Relaxed crystal structures

Mg2Ga2O5 (Ima2), relaxed in r2SCAN+rVV10:
{"group": "Ima2", "cell": {"a": 13.524, "b": 5.194, "c": 5.221}, "sites": [["Mg", "8c", 0.1161, 0.0034, 0], ["Ga", "4a", 0, 0, 0.4598], ["Ga", "4b", 0.25, 0.5328, 0.0152], ["O", "4b", 0.25, 0.6275, 0.3707], ["O", "8c", 0.0438, 0.7363, 0.2136], ["O", "8c", 0.1409, 0.1334, 0.3904]]}

Sr2Ga2O5 (Ima2), relaxed in r2SCAN+rVV10:
{"group": "Ima2", "cell": {"a": 15.428, "b": 5.615, "c": 5.455}, "sites": [["Sr", "8c", 0.1095, 0.0158, 0], ["Ga", "4a", 0, 0, 0.4954], ["Ga", "4b", 0.25, 0.5709, 0.0327], ["O", "4b", 0.25, 0.637, 0.3693], ["O", "8c", 0.0074, 0.7473, 0.2473], ["O", "8c", 0.141, 0.0492, 0.4782]]}
